Relaxed structures from a DFT study of CH3CHOH adsorbed on Ru(0001) precovered with 1.9 (EtCp) per nm²

They can include metastable forms and reference structures, such as a clean host or a free molecule. Learned potentials proposed many of the starting structures, and made any amorphous part.

A slab (C23H32ORu100), relaxed in rev-vdW-DF2 with the first 50 atoms held:
156
Lattice="13.5531 0 0 -6.7765 11.7373 0 0 0 25" pbc="T T F"
Ru 0 1.565 6
Ru 2.711 1.565 6
Ru 5.421 1.565 6
Ru 8.132 1.565 6
Ru 10.842 1.565 6
Ru -1.355 3.912 6
Ru 1.355 3.912 6
Ru 4.066 3.912 6
Ru 6.777 3.912 6
Ru 9.487 3.912 6
Ru -2.711 6.26 6
Ru 0 6.26 6
Ru 2.711 6.26 6
Ru 5.421 6.26 6
Ru 8.132 6.26 6
Ru -4.066 8.607 6
Ru -1.355 8.607 6
Ru 1.355 8.607 6
Ru 4.066 8.607 6
Ru 6.776 8.607 6
Ru -5.421 10.955 6
Ru -2.711 10.955 6
Ru 0 10.955 6
Ru 2.711 10.955 6
Ru 5.421 10.955 6
Ru 1.355 0.782 8.138
Ru 4.066 0.782 8.138
Ru 6.777 0.782 8.138
Ru 9.487 0.782 8.138
Ru 12.198 0.782 8.138
Ru 0 3.13 8.138
Ru 2.711 3.13 8.138
Ru 5.421 3.13 8.138
Ru 8.132 3.13 8.138
Ru 10.843 3.13 8.138
Ru -1.355 5.477 8.138
Ru 1.355 5.477 8.138
Ru 4.066 5.477 8.138
Ru 6.777 5.477 8.138
Ru 9.487 5.477 8.138
Ru -2.711 7.825 8.138
Ru 0 7.825 8.138
Ru 2.711 7.825 8.138
Ru 5.421 7.825 8.138
Ru 8.132 7.825 8.138
Ru -4.066 10.172 8.138
Ru -1.355 10.172 8.138
Ru 1.355 10.172 8.138
Ru 4.066 10.172 8.138
Ru 6.777 10.172 8.138
Ru 0 1.565 10.271
Ru 2.712 1.565 10.269
Ru 5.426 1.565 10.305
Ru 8.126 1.563 10.261
Ru 10.85 1.563 10.263
Ru -1.351 3.909 10.273
Ru 1.35 3.907 10.265
Ru 4.071 3.917 10.281
Ru 6.776 3.919 10.263
Ru 9.486 3.907 10.262
Ru -2.706 6.267 10.292
Ru -0.006 6.258 10.282
Ru 2.709 6.257 10.292
Ru 5.424 6.264 10.251
Ru 8.134 6.262 10.277
Ru -4.064 8.615 10.275
Ru -1.358 8.606 10.256
Ru 1.343 8.605 10.271
Ru 4.063 8.613 10.269
Ru 6.775 8.613 10.265
Ru -5.422 10.946 10.264
Ru 0.011 10.947 10.281
Ru -2.706 10.953 10.272
Ru 2.708 10.951 10.269
Ru 5.414 10.954 10.268
Ru 1.354 0.8 12.337
Ru 4.101 0.76 12.332
Ru 6.758 0.77 12.319
Ru 12.172 0.816 12.309
Ru 2.706 3.129 12.317
Ru 8.158 3.127 12.32
Ru 10.801 3.115 12.298
Ru 1.357 5.486 12.312
Ru 9.491 5.478 12.325
Ru -2.703 7.828 12.329
Ru -0.038 7.824 12.331
Ru 2.68 7.802 12.327
Ru 5.43 7.831 12.324
Ru 8.135 7.809 12.308
Ru -1.344 10.15 12.325
Ru 9.483 0.79 12.43
Ru 5.416 3.107 12.444
Ru -0.026 3.173 12.416
Ru -1.36 5.468 12.371
Ru 4.056 5.478 12.387
Ru 6.801 5.489 12.372
Ru -4.045 10.167 12.412
Ru 1.341 10.157 12.428
Ru 4.061 10.159 12.354
Ru 6.795 10.16 12.426
C 5.238 5.877 14.379
C 10.22 0.134 14.482
C 1.35 0.427 14.452
C 8.806 0.401 14.529
C 4.771 3.576 14.53
C -0.35 3.693 14.473
C 6.202 3.742 14.498
H -2.217 4.457 14.526
C 4.156 4.92 14.484
C 6.541 5.189 14.49
H 2.529 7.618 14.493
C 7.561 9.866 14.535
C 3.652 10.408 14.467
C 7.02 11.198 14.489
C -4.198 11.369 14.461
O -1.306 4.834 14.552
C 2.314 9.796 14.58
C -4.507 9.96 14.557
C 1.332 10.837 14.576
H 9.45 5.459 14.653
H 5.133 6.912 14.733
H 3.544 0.038 14.785
H 1.223 5.112 14.834
H 0.035 8.055 14.787
H 10.962 0.831 14.876
H 6.887 3 14.917
H 6.04 11.461 14.884
H 8.382 1.301 14.976
H 1.289 1.373 14.994
H 4.279 2.72 14.996
H -0.836 2.833 14.971
H 3.23 5.153 15.005
H -3.793 7.969 14.978
H 7.033 9.029 14.997
H 4.475 9.962 15.037
H 0.329 10.727 14.989
H 1.662 3.432 15.239
C 2.152 8.425 15.187
H -2.59 9.239 15.177
C 0.844 4.166 15.27
H 7.558 6.853 15.366
C -3.653 9 15.355
C 7.492 5.762 15.528
H 8.898 4.085 15.65
C 8.896 5.184 15.578
C 0.746 8.063 15.639
H 2.851 8.365 16.045
H 0.719 7.064 16.093
H 0.578 4.367 16.326
H 9.465 5.591 16.429
H 0.368 8.789 16.377
H 7.015 5.624 16.522
C -3.96 9.052 16.859
H -5.004 8.771 17.065
H -3.801 10.065 17.259
H -3.308 8.359 17.412

A slab (C23H32ORu100), relaxed in rev-vdW-DF2 with the first 50 atoms held:
156
Lattice="13.5531 0 0 -6.7765 11.7373 0 0 0 25" pbc="T T F"
Ru 0 1.565 6
Ru 2.711 1.565 6
Ru 5.421 1.565 6
Ru 8.132 1.565 6
Ru 10.842 1.565 6
Ru -1.355 3.912 6
Ru 1.355 3.912 6
Ru 4.066 3.912 6
Ru 6.777 3.912 6
Ru 9.487 3.912 6
Ru -2.711 6.26 6
Ru 0 6.26 6
Ru 2.711 6.26 6
Ru 5.421 6.26 6
Ru 8.132 6.26 6
Ru -4.066 8.607 6
Ru -1.355 8.607 6
Ru 1.355 8.607 6
Ru 4.066 8.607 6
Ru 6.776 8.607 6
Ru -5.421 10.955 6
Ru -2.711 10.955 6
Ru 0 10.955 6
Ru 2.711 10.955 6
Ru 5.421 10.955 6
Ru 1.355 0.782 8.138
Ru 4.066 0.782 8.138
Ru 6.777 0.782 8.138
Ru 9.487 0.782 8.138
Ru 12.198 0.782 8.138
Ru 0 3.13 8.138
Ru 2.711 3.13 8.138
Ru 5.421 3.13 8.138
Ru 8.132 3.13 8.138
Ru 10.843 3.13 8.138
Ru -1.355 5.477 8.138
Ru 1.355 5.477 8.138
Ru 4.066 5.477 8.138
Ru 6.777 5.477 8.138
Ru 9.487 5.477 8.138
Ru -2.711 7.825 8.138
Ru 0 7.825 8.138
Ru 2.711 7.825 8.138
Ru 5.421 7.825 8.138
Ru 8.132 7.825 8.138
Ru -4.066 10.172 8.138
Ru -1.355 10.172 8.138
Ru 1.355 10.172 8.138
Ru 4.066 10.172 8.138
Ru 6.777 10.172 8.138
Ru 0.002 6.262 10.238
Ru 0.018 1.556 10.271
Ru 2.712 1.559 10.254
Ru 5.416 1.569 10.267
Ru 8.126 1.566 10.261
Ru 10.841 1.564 10.284
Ru -1.358 3.916 10.292
Ru 1.356 3.906 10.274
Ru 4.069 3.912 10.29
Ru 6.779 3.903 10.273
Ru 9.493 3.914 10.275
Ru -2.71 6.266 10.263
Ru 2.716 6.259 10.275
Ru 5.425 6.255 10.265
Ru 8.127 6.262 10.26
Ru -4.071 8.607 10.281
Ru -1.367 8.608 10.274
Ru 1.349 8.613 10.284
Ru 4.074 8.61 10.262
Ru 6.767 8.6 10.273
Ru 5.413 10.949 10.271
Ru -5.423 10.959 10.278
Ru -2.716 10.96 10.264
Ru -0.008 10.96 10.286
Ru 2.704 10.963 10.274
Ru 4.027 0.772 12.335
Ru 12.225 0.785 12.343
Ru 0.002 3.132 12.338
Ru 2.726 3.143 12.327
Ru 5.381 3.129 12.328
Ru 10.838 3.144 12.328
Ru 1.379 5.448 12.317
Ru 4.076 5.433 12.334
Ru 6.796 5.479 12.319
Ru 9.457 5.513 12.316
Ru 2.706 7.807 12.328
Ru 8.119 7.824 12.32
Ru -4.087 10.196 12.329
Ru -1.382 10.207 12.323
Ru 1.326 10.181 12.314
Ru 6.804 10.152 12.305
Ru 1.329 0.791 12.428
Ru 6.766 0.786 12.44
Ru 9.474 0.775 12.361
Ru 8.132 3.159 12.379
Ru -1.368 5.48 12.359
Ru -0.026 7.833 12.363
Ru 5.435 7.805 12.432
Ru 4.084 10.15 12.405
Ru -2.741 7.85 12.451
H 12.688 0.855 14.267
C 0.26 1.124 14.251
C 9.158 2.333 14.429
C -0.414 6.396 14.415
C 3.012 7.842 14.446
C 7.587 0.59 14.539
C 9.038 0.88 14.474
C 6.876 1.84 14.525
O 0.167 2.588 14.522
C 7.849 2.955 14.519
C -1.734 5.791 14.469
C -2.701 6.907 14.528
C 4.378 7.311 14.481
C -0.538 7.848 14.474
C 3.141 9.297 14.45
C 4.54 9.654 14.522
H 1.097 2.898 14.637
C -1.988 8.157 14.562
C 5.329 8.391 14.573
H 10.075 2.852 14.74
H 0.489 5.859 14.724
H 4.6 6.298 14.833
H 2.331 9.95 14.785
H 5.865 1.961 14.921
H 6.684 4.709 14.944
H 9.772 0.283 15.022
H -1.903 4.835 14.972
H -3.701 6.793 14.955
H 2.198 7.335 14.969
H 0.193 8.456 15.016
H 7.343 9.012 15.022
H -1.954 10.277 14.958
H 4.888 10.562 15.021
H 0.407 11.423 14.998
H 8.429 4.928 15.103
H -3.547 9.539 15.086
H 7.058 7.284 15.172
C 7.609 4.219 15.311
C -2.48 9.369 15.318
C 6.605 8.27 15.376
H -6.019 11.079 15.364
C 0.83 0.431 15.482
H 1.897 0.677 15.601
H 0.286 0.735 16.396
C 7.5 3.966 16.822
C -2.286 9.221 16.834
C 6.368 8.436 16.884
H 6.66 3.293 17.052
H -1.226 9.074 17.09
H 5.934 9.421 17.114
H 8.42 3.501 17.209
H -2.847 8.353 17.215
H 5.674 7.668 17.26
H 7.338 4.909 17.365
H 7.313 8.346 17.44
H -2.642 10.118 17.362

A slab (C23H32ORu100), relaxed in rev-vdW-DF2 with the first 50 atoms held:
156
Lattice="13.5531 0 0 -6.7765 11.7373 0 0 0 25" pbc="T T F"
Ru 0 1.565 6
Ru 2.711 1.565 6
Ru 5.421 1.565 6
Ru 8.132 1.565 6
Ru 10.842 1.565 6
Ru -1.355 3.912 6
Ru 1.355 3.912 6
Ru 4.066 3.912 6
Ru 6.777 3.912 6
Ru 9.487 3.912 6
Ru -2.711 6.26 6
Ru 0 6.26 6
Ru 2.711 6.26 6
Ru 5.421 6.26 6
Ru 8.132 6.26 6
Ru -4.066 8.607 6
Ru -1.355 8.607 6
Ru 1.355 8.607 6
Ru 4.066 8.607 6
Ru 6.776 8.607 6
Ru -5.421 10.955 6
Ru -2.711 10.955 6
Ru 0 10.955 6
Ru 2.711 10.955 6
Ru 5.421 10.955 6
Ru 1.355 0.782 8.138
Ru 4.066 0.782 8.138
Ru 6.777 0.782 8.138
Ru 9.487 0.782 8.138
Ru 12.198 0.782 8.138
Ru 0 3.13 8.138
Ru 2.711 3.13 8.138
Ru 5.421 3.13 8.138
Ru 8.132 3.13 8.138
Ru 10.843 3.13 8.138
Ru -1.355 5.477 8.138
Ru 1.355 5.477 8.138
Ru 4.066 5.477 8.138
Ru 6.777 5.477 8.138
Ru 9.487 5.477 8.138
Ru -2.711 7.825 8.138
Ru 0 7.825 8.138
Ru 2.711 7.825 8.138
Ru 5.421 7.825 8.138
Ru 8.132 7.825 8.138
Ru -4.066 10.172 8.138
Ru -1.355 10.172 8.138
Ru 1.355 10.172 8.138
Ru 4.066 10.172 8.138
Ru 6.777 10.172 8.138
Ru 10.838 1.562 10.244
Ru 0.002 1.567 10.269
Ru 2.715 1.572 10.266
Ru 5.416 1.571 10.271
Ru 8.127 1.565 10.264
Ru -1.351 3.909 10.271
Ru 1.359 3.91 10.292
Ru 4.077 3.906 10.279
Ru 6.772 3.917 10.266
Ru 9.489 3.916 10.27
Ru -2.706 6.258 10.281
Ru 0.008 6.261 10.274
Ru 2.719 6.266 10.282
Ru 5.423 6.265 10.257
Ru 8.14 6.27 10.258
Ru -4.08 8.602 10.269
Ru -1.357 8.619 10.271
Ru 1.363 8.607 10.258
Ru 4.066 8.604 10.28
Ru 6.783 8.599 10.264
Ru 2.708 10.948 10.272
Ru -5.423 10.962 10.274
Ru -2.712 10.961 10.293
Ru -0.01 10.951 10.28
Ru 5.425 10.957 10.283
Ru 1.387 0.782 12.319
Ru 4.047 0.784 12.334
Ru 6.772 0.77 12.326
Ru 9.487 0.773 12.315
Ru 2.73 3.134 12.328
Ru 8.13 3.123 12.329
Ru -1.362 5.482 12.32
Ru 1.39 5.457 12.316
Ru 4.066 5.49 12.312
Ru 9.506 5.506 12.316
Ru -2.701 7.817 12.341
Ru 5.447 7.837 12.327
Ru -1.369 10.213 12.331
Ru 4.105 10.165 12.319
Ru 6.748 10.167 12.318
Ru 12.199 0.782 12.374
Ru 5.419 3.135 12.445
Ru 10.847 3.144 12.364
Ru 6.782 5.5 12.41
Ru 0.015 7.804 12.352
Ru 8.164 7.887 12.421
Ru -4.063 10.175 12.355
Ru 1.376 10.187 12.361
Ru 0.034 3.141 12.454
Ru 2.723 7.826 12.458
C -4.569 8.687 14.237
H -4.234 9.799 14.251
C 11.172 1.844 14.418
C 7.784 3.328 14.44
C 7.64 4.793 14.444
C 0.279 9.254 14.412
H 6.62 0.602 14.509
C 12.489 1.224 14.484
C 11.317 3.291 14.466
C -0.784 3.565 14.525
C 6.242 5.13 14.53
C 0.409 7.808 14.479
O -3.256 8.038 14.536
C 1.598 9.861 14.487
C -0.067 2.317 14.567
C 6.422 2.772 14.571
C 5.488 3.858 14.588
C 1.856 7.503 14.592
C 2.565 8.748 14.569
H 10.262 1.322 14.733
H -3.441 7.079 14.658
H -0.644 9.774 14.699
H 4.122 1.103 14.765
H 1.892 5.36 14.85
H 8.436 5.449 14.806
H 12.646 0.277 15.008
H 1.714 1.183 14.971
H 8.595 2.861 15.01
H 4.49 3.791 15.023
H 10.593 3.931 14.975
H -0.387 4.487 14.96
H 5.868 6.05 14.985
H -0.345 7.196 14.98
H 3.568 8.874 14.982
H 1.774 10.815 14.989
H 1.934 2.93 15.069
C 6.236 1.411 15.193
H 3.426 6.165 15.171
C 1.228 2.117 15.317
C 2.336 6.267 15.312
H 7.193 9.221 15.309
C 8.083 8.593 15.463
C 4.822 1.06 15.625
H 7.734 7.561 15.625
H 4.774 0.042 16.038
H 6.92 1.353 16.064
H 4.454 1.763 16.389
H -4.939 8.932 16.372
C 1.006 2.053 16.835
C 1.996 6.295 16.81
H 0.91 6.362 16.973
H 0.324 1.231 17.102
H 0.565 2.991 17.206
H 2.358 5.383 17.308
H 2.463 7.163 17.3
H 1.957 1.888 17.363

A slab (C23H32ORu100), relaxed in rev-vdW-DF2 with the first 50 atoms held:
156
Lattice="13.5531 0 0 -6.7765 11.7373 0 0 0 25" pbc="T T F"
Ru 0 1.565 6
Ru 2.711 1.565 6
Ru 5.421 1.565 6
Ru 8.132 1.565 6
Ru 10.842 1.565 6
Ru -1.355 3.912 6
Ru 1.355 3.912 6
Ru 4.066 3.912 6
Ru 6.777 3.912 6
Ru 9.487 3.912 6
Ru -2.711 6.26 6
Ru 0 6.26 6
Ru 2.711 6.26 6
Ru 5.421 6.26 6
Ru 8.132 6.26 6
Ru -4.066 8.607 6
Ru -1.355 8.607 6
Ru 1.355 8.607 6
Ru 4.066 8.607 6
Ru 6.776 8.607 6
Ru -5.421 10.955 6
Ru -2.711 10.955 6
Ru 0 10.955 6
Ru 2.711 10.955 6
Ru 5.421 10.955 6
Ru 1.355 0.782 8.138
Ru 4.066 0.782 8.138
Ru 6.777 0.782 8.138
Ru 9.487 0.782 8.138
Ru 12.198 0.782 8.138
Ru 0 3.13 8.138
Ru 2.711 3.13 8.138
Ru 5.421 3.13 8.138
Ru 8.132 3.13 8.138
Ru 10.843 3.13 8.138
Ru -1.355 5.477 8.138
Ru 1.355 5.477 8.138
Ru 4.066 5.477 8.138
Ru 6.777 5.477 8.138
Ru 9.487 5.477 8.138
Ru -2.711 7.825 8.138
Ru 0 7.825 8.138
Ru 2.711 7.825 8.138
Ru 5.421 7.825 8.138
Ru 8.132 7.825 8.138
Ru -4.066 10.172 8.138
Ru -1.355 10.172 8.138
Ru 1.355 10.172 8.138
Ru 4.066 10.172 8.138
Ru 6.777 10.172 8.138
Ru 0.003 6.262 10.238
Ru 0.019 1.556 10.272
Ru 2.712 1.56 10.255
Ru 5.421 1.567 10.268
Ru 8.123 1.568 10.267
Ru 10.838 1.561 10.286
Ru -1.357 3.915 10.29
Ru 1.357 3.906 10.274
Ru 4.069 3.912 10.289
Ru 6.779 3.906 10.273
Ru 9.493 3.917 10.269
Ru -2.712 6.264 10.261
Ru 2.715 6.258 10.273
Ru 5.425 6.255 10.264
Ru 8.129 6.258 10.259
Ru -4.07 8.607 10.281
Ru -1.367 8.607 10.275
Ru 1.351 8.611 10.287
Ru 4.073 8.61 10.264
Ru 6.766 8.602 10.273
Ru -5.423 10.958 10.277
Ru -2.715 10.959 10.266
Ru -0.008 10.958 10.283
Ru 2.705 10.96 10.272
Ru 5.416 10.95 10.267
Ru 4.03 0.772 12.33
Ru 9.478 0.78 12.349
Ru 12.223 0.788 12.34
Ru 0.003 3.131 12.338
Ru 2.725 3.145 12.324
Ru 5.393 3.144 12.321
Ru 10.833 3.148 12.319
Ru 1.38 5.448 12.319
Ru 4.077 5.434 12.336
Ru 6.805 5.475 12.321
Ru 9.45 5.507 12.321
Ru 2.709 7.811 12.329
Ru 8.122 7.823 12.319
Ru -4.087 10.195 12.329
Ru -1.387 10.203 12.322
Ru 1.324 10.184 12.314
Ru 6.802 10.155 12.305
Ru 1.33 0.791 12.426
Ru 8.125 3.148 12.401
Ru -1.366 5.479 12.35
Ru -0.022 7.834 12.366
Ru 5.44 7.802 12.419
Ru 4.079 10.146 12.421
Ru 6.766 0.786 12.456
Ru -2.737 7.846 12.452
H 12.695 0.851 14.269
C 0.267 1.118 14.251
C -0.362 6.433 14.409
C 3.024 7.925 14.445
C 7.702 0.478 14.53
C 9.107 0.935 14.462
C 9.052 2.398 14.462
O 0.175 2.581 14.528
C 7.679 2.826 14.534
C -1.663 5.784 14.465
C -2.664 6.867 14.531
C 4.356 7.315 14.465
C -0.534 7.876 14.479
C 3.243 9.376 14.475
C 4.659 9.639 14.53
C 6.822 1.616 14.59
H 1.105 2.893 14.632
C -1.994 8.139 14.57
C 5.374 8.334 14.563
H 0.56 5.922 14.71
H 9.896 3.017 14.786
H 4.522 6.285 14.799
H -3.666 6.713 14.941
H 2.489 10.066 14.852
H 0.64 11.246 14.949
H 9.903 0.418 15.006
H 7.367 3.77 14.984
H -1.798 4.823 14.967
H 2.195 7.465 14.987
H 0.181 8.512 15.01
H 7.429 8.815 15.002
H -2.014 10.255 14.951
H 5.074 10.528 15.01
H 4.906 0.762 15.079
H 4.935 2.523 15.077
H -3.587 9.479 15.105
H 7.015 7.111 15.183
C -2.514 9.339 15.325
H -6 11.062 15.343
C 5.524 1.632 15.364
C 6.638 8.133 15.369
C 0.843 0.414 15.474
H 1.909 0.663 15.593
H 0.301 0.705 16.393
C -2.296 9.213 16.84
C 5.766 1.629 16.881
C 6.415 8.347 16.873
H -1.228 9.099 17.082
H 6.066 9.37 17.084
H 6.301 0.718 17.192
H 6.371 2.495 17.189
H -2.826 8.335 17.239
H 5.658 7.648 17.262
H 4.812 1.668 17.429
H 7.349 8.188 17.433
H -2.669 10.107 17.362
